Relaxed surfaces of Ti3GeC2 (P63/mmc)

Miller indices refer to the conventional cell with roughly a = 3.1 Å, c = 17.8 Å. A slab's termination, or an adsorbate's site, needn't be the most stable one. Unless it was free, the lattice is the bulk crystal's, which may come from another functional.

A (0001) slab (4 C, 2 Ge and 6 Ti atoms), relaxed in r2SCAN with the first 7 atoms held:
12
Lattice="3.0901 0 0 -1.5451 2.6761 0 0 0 30.4156" pbc="T T F"
C 0 1.784 10.519
Ti 0 0 11.801
C 1.545 0.892 13.083
Ti 0 1.784 14.164
Ge 0 0 16.251
Ti 0 1.784 18.339
C 1.545 0.892 19.42
Ge 0 0 7.18
Ti 1.545 0.892 9.435
Ti 0 0 20.687
C 0 1.784 22.02
Ti 1.545 0.892 23.032

A (0001) slab with O added as an adsorbate (12 C, 6 Ge, 1 O and 18 Ti atoms), relaxed in r2SCAN with the first 27 atoms held:
37
Lattice="0 5.3523 0 -4.6352 2.6761 0 0 0 30.4156" pbc="T T F"
Ge 0 0 5.93
Ge -1.545 2.676 5.93
Ge -3.09 5.352 5.93
Ti -1.545 0.892 8.185
Ti -3.09 3.568 8.185
Ti 0 3.568 8.185
C -3.09 1.784 9.269
C 0 1.784 9.269
C -1.545 4.46 9.269
Ti 0 0 10.551
Ti -1.545 2.676 10.551
Ti -3.09 5.352 10.551
C -1.545 0.892 11.833
C -3.09 3.568 11.833
C 0 3.568 11.833
Ti -3.09 1.784 12.914
Ti 0 1.784 12.914
Ti -1.545 4.46 12.914
Ge 0 0 15.001
Ge -1.545 2.676 15.001
Ge -3.09 5.352 15.001
Ti -3.09 1.784 17.089
Ti 0 1.784 17.089
Ti -1.545 4.46 17.089
C -1.545 0.892 18.17
C -3.09 3.568 18.17
C 0 3.568 18.17
Ti 0 0 19.406
Ti -1.545 2.676 19.462
Ti -3.09 5.352 19.462
C -3.093 1.786 20.754
C 0 1.78 20.754
C -1.542 4.462 20.754
Ti -1.427 0.824 21.835
Ti -3.207 3.5 21.835
Ti -4.635 6.38 21.835
O -4.634 2.675 22.919
